Relaxed structures from a DFT study of the aqueous equilibrium [Ni(H2PO4)(H2O)5]⁺ + H2PO4⁻ ⇌ [Ni(H2PO4)2(H2O)4] + H2O; ligand, in any protonation state: phosphate

They can include metastable forms and fragments. Learned potentials proposed many of the starting structures.

A dissolved species (12 H, 1 Ni, 12 O and 2 P atoms, triplet), relaxed in B3LYP-D4 in a continuum of water:
27
pbc="F F F"
Ni -0.573 0.65 -0.743
O 1.201 -0.373 -0.32
P 2.309 0.199 0.557
O 2.588 1.655 0.364
O 1.98 -0.161 2.069
O 3.678 -0.574 0.265
O -1.692 -0.922 0.005
P -1.074 -1.751 1.111
O 0.065 -2.685 0.489
O -0.543 -0.968 2.284
O -2.12 -2.803 1.683
O -0.79 1.545 1.153
O -0.551 -0.2 -2.662
O -2.305 1.691 -1.32
O 0.609 2.251 -1.39
H 1.402 2.235 -0.792
H -2.982 1.701 -0.624
H -0.083 2.162 1.398
H -0.97 -1.076 -2.657
H -2.595 -3.321 1.01
H -2.742 1.303 -2.095
H 0.186 3.114 -1.253
H 3.638 -1.536 0.405
H 0.355 -0.358 -2.977
H -0.739 0.803 1.8
H 0.708 -2.089 0.028
H 1.04 -0.491 2.212

A dissolved species (12 H, 1 Ni, 12 O and 2 P atoms, triplet), relaxed in B3LYP-D4 in a continuum of water:
27
pbc="F F F"
Ni -0.633 0.697 -0.634
O 1.164 -0.333 -0.332
P 2.314 0.234 0.494
O 2.558 1.7 0.326
O 2.081 -0.175 2.012
O 3.675 -0.508 0.101
O -1.711 -0.886 0.151
P -1.027 -1.744 1.195
O 0.072 -2.658 0.479
O -0.425 -0.992 2.355
O -2.037 -2.812 1.8
O -0.742 1.548 1.291
O -0.596 -0.101 -2.573
O -2.433 1.669 -1.112
O 0.446 2.392 -1.228
H 0.672 2.382 -2.171
H -3.205 1.116 -0.906
H -0.03 2.169 1.511
H -1.383 -0.629 -2.789
H -2.548 -3.316 1.143
H -2.524 1.889 -2.053
H 1.309 2.307 -0.743
H 3.659 -1.473 0.218
H 0.152 -0.715 -2.659
H -0.649 0.795 1.921
H 0.689 -2.048 0.002
H 1.152 -0.511 2.202

A dissolved species (12 H, 1 Ni, 12 O and 2 P atoms, triplet), relaxed in B3LYP-D4 in a continuum of water:
27
pbc="F F F"
Ni -0.571 0.616 -0.73
O 1.188 -0.41 -0.261
P 2.27 0.154 0.655
O 2.573 1.604 0.43
O 1.885 -0.164 2.157
O 3.594 -0.737 0.517
O -1.711 -0.958 -0.016
P -1.121 -1.792 1.102
O 0.036 -2.72 0.506
O -0.622 -1.012 2.292
O -2.18 -2.847 1.642
O -0.84 1.507 1.162
O -0.51 -0.232 -2.649
O -2.288 1.67 -1.332
O 0.63 2.211 -1.351
H 1.413 2.184 -0.739
H -2.996 1.624 -0.669
H -0.138 2.122 1.428
H -0.866 -1.136 -2.637
H -2.641 -3.358 0.954
H -2.68 1.318 -2.148
H 0.212 3.077 -1.216
H 4.133 -0.52 -0.263
H 0.4 -0.326 -2.978
H -0.811 0.764 1.809
H 0.69 -2.119 0.066
H 0.949 -0.52 2.269

A dissolved species (12 H, 1 Ni, 12 O and 2 P atoms, triplet), relaxed in B3LYP-D4 in a continuum of water:
27
pbc="F F F"
Ni -0.511 0.617 -0.743
O 1.251 -0.415 -0.286
P 2.342 0.153 0.614
O 2.627 1.61 0.432
O 1.983 -0.212 2.119
O 3.716 -0.621 0.348
O -1.641 -0.964 -0.033
P -1.052 -1.796 1.087
O 0.1 -2.73 0.492
O -0.549 -1.016 2.275
O -2.114 -2.847 1.631
O -0.757 1.497 1.157
O -0.429 -0.24 -2.658
O -2.23 1.676 -1.332
O 0.684 2.218 -1.36
H 1.467 2.195 -0.749
H -2.802 1.884 -0.574
H -0.053 2.109 1.423
H -0.542 0.398 -3.382
H -2.575 -3.361 0.945
H -2.795 1.181 -1.948
H 0.263 3.082 -1.226
H 3.67 -1.584 0.479
H -1.119 -0.909 -2.795
H -0.727 0.749 1.798
H 0.753 -2.134 0.046
H 1.04 -0.541 2.24

A dissolved species (12 H, 1 Ni, 12 O and 2 P atoms, triplet), relaxed in B3LYP-D4 in a continuum of water:
27
pbc="F F F"
Ni 0.793 0.315 0.543
O -0.187 -1.4 1.115
P -1.547 -1.792 0.577
O -2.296 -2.733 1.623
O -1.579 -2.495 -0.748
O -2.484 -0.49 0.54
O -0.6 0.696 -0.957
P -0.506 0.355 -2.442
O -1.479 -0.849 -2.76
O 0.893 0.123 -2.933
O -1.234 1.491 -3.304
O 2.134 -0.035 2.133
O 2.098 -0.705 -0.725
O -0.401 1.515 1.81
O 1.863 2.051 0.028
H -2.236 -2.441 2.549
H -1.532 -1.535 -2.013
H -2.05 0.179 -0.05
H -0.692 2.288 -3.434
H 1.755 -0.65 2.783
H 2.366 0.76 2.641
H 1.781 -0.485 -1.647
H 1.999 -1.665 -0.636
H -1.287 1.134 1.93
H -0.033 1.583 2.706
H 1.634 2.825 0.567
H 2.827 1.96 0.106

A dissolved species (10 H, 1 Ni, 11 O and 2 P atoms, triplet), relaxed in B3LYP-D4 in a continuum of water:
24
pbc="F F F"
Ni 0.602 -0.635 0.349
O -1.029 -1.802 -0.438
P -1.215 -0.863 -1.614
O -0.093 0.174 -1.529
O -2.636 -0.197 -1.671
O -1.239 -1.615 -3.013
O -0.588 0.633 1.431
P -1.426 1.766 0.876
O -2.789 1.398 0.363
O -1.635 2.896 1.977
O -0.583 2.521 -0.257
O 2.187 0.688 0.665
O 1.939 -1.945 -0.597
O 0.917 -1.711 2.097
H 1.803 -2.099 2.187
H 1.846 1.574 0.874
H 1.906 -1.903 -1.567
H 2.87 -1.793 -0.369
H 0.787 -1.174 2.896
H 2.75 0.809 -0.117
H -2.79 0.437 -0.886
H -0.833 3.143 2.468
H -0.299 1.857 -0.936
H -0.451 -2.158 -3.189

A dissolved species (12 H, 1 Ni, 12 O and 2 P atoms, triplet), relaxed in B3LYP-D4 in a continuum of water:
27
pbc="F F F"
Ni -0.65 -0.318 0.836
O 1.169 -1.265 0.874
P 2.167 -1.072 -0.245
O 1.497 -1.509 -1.634
O 3.279 -2.193 -0.025
O 2.788 0.291 -0.384
O -0.378 0.332 -1.127
P -0.197 1.813 -1.45
O 1.353 2.113 -1.552
O -0.903 2.736 -0.503
O -0.755 2.129 -2.912
O -2.478 0.744 0.866
O -1.623 -2 0.045
O -1.004 -1.022 2.776
O 0.193 1.425 1.691
H 0.715 -0.917 -1.779
H 4.089 -2.065 -0.548
H 1.941 1.421 -1.09
H -0.333 1.623 -3.627
H -2.274 1.576 0.385
H -3.17 0.308 0.343
H -1.628 -1.966 -0.926
H -1.166 -2.828 0.265
H -0.444 -1.781 3.004
H -1.915 -1.316 2.939
H -0.15 2.187 1.175
H -0.122 1.556 2.6

A dissolved species (12 H, 1 Ni, 12 O and 2 P atoms, triplet), relaxed in B3LYP-D4 in a continuum of water:
27
pbc="F F F"
Ni -0.604 -0.304 0.834
O 1.232 -1.219 0.914
P 2.218 -1.074 -0.222
O 1.542 -1.587 -1.581
O 3.343 -2.172 0.045
O 2.826 0.285 -0.435
O -0.337 0.267 -1.149
P -0.168 1.734 -1.537
O 1.369 2.072 -1.614
O -0.927 2.673 -0.643
O -0.578 1.934 -3.071
O -2.442 0.744 0.816
O -1.544 -2.028 0.095
O -0.962 -0.941 2.795
O 0.213 1.486 1.622
H 0.754 -1.011 -1.752
H 4.136 -2.08 -0.511
H 1.968 1.385 -1.151
H -1.539 1.976 -3.219
H -2.235 1.545 0.283
H -3.134 0.276 0.323
H -1.464 -2.064 -0.873
H -1.129 -2.846 0.412
H -0.42 -1.708 3.042
H -1.879 -1.21 2.966
H -0.145 2.224 1.084
H -0.097 1.642 2.528

A dissolved species with 12 outer waters (36 H, 1 Ni, 24 O and 2 P atoms, triplet), relaxed in B3LYP-D4 in a continuum of water:
63
pbc="F F F"
Ni 0.335 0.432 -0.12
O 2.266 -0.199 0.383
P 3.268 0.579 1.233
O 3.402 2.029 0.874
O 2.858 0.41 2.759
O 4.689 -0.113 1.108
O -0.471 -1.271 0.773
P 0.327 -2.003 1.842
O 1.633 -2.613 1.115
O 0.738 -1.143 3.009
O -0.445 -3.266 2.356
O -0.1 1.316 1.743
O 0.756 -0.656 -1.884
O -1.492 1.009 -0.894
O 1.19 2.228 -0.851
H 1.29 2.14 -1.835
H -1.842 1.881 -0.594
H 0.436 2.123 1.982
H -0.022 -1.147 -2.264
H -0.927 -3.81 1.629
H -1.529 1.039 -1.88
H 2.09 2.285 -0.454
H 4.674 -1.07 1.418
H 1.422 -1.326 -1.665
H 0.122 0.633 2.409
H 2.079 -1.828 0.679
H 2.08 -0.212 2.904
O -2.493 3.44 -0.062
H -1.659 3.972 -0.032
H -3.077 3.888 -0.693
O 1.427 3.477 2.23
H 1.006 4.052 1.557
H 2.208 3.088 1.773
O -2.655 -2.151 -0.49
H -1.848 -1.825 -0.014
H -3.37 -1.557 -0.156
O -2.917 1.568 1.975
H -2.972 2.318 1.348
H -1.953 1.381 1.979
O -1.618 -4.549 0.446
H -2.205 -3.833 0.111
H -0.864 -4.542 -0.191
O 0.625 -4.122 -1.146
H 1.07 -3.619 -0.433
H 0.301 -3.439 -1.755
O 1.185 1.567 -3.488
H 0.231 1.591 -3.709
H 1.269 0.666 -3.108
O -1.476 -1.761 -2.88
H -2.02 -1.941 -2.065
H -1.475 -2.579 -3.4
O 0 4.522 0.035
H 0.433 3.754 -0.415
H 0.236 5.304 -0.486
O -1.586 0.887 -3.636
H -2.408 1.177 -4.058
H -1.645 -0.095 -3.573
O -4.419 -0.368 0.672
H -4.961 0.141 0.049
H -3.859 0.309 1.13
O 4.466 -2.635 1.94
H 4.683 -2.718 2.882
H 3.509 -2.819 1.885
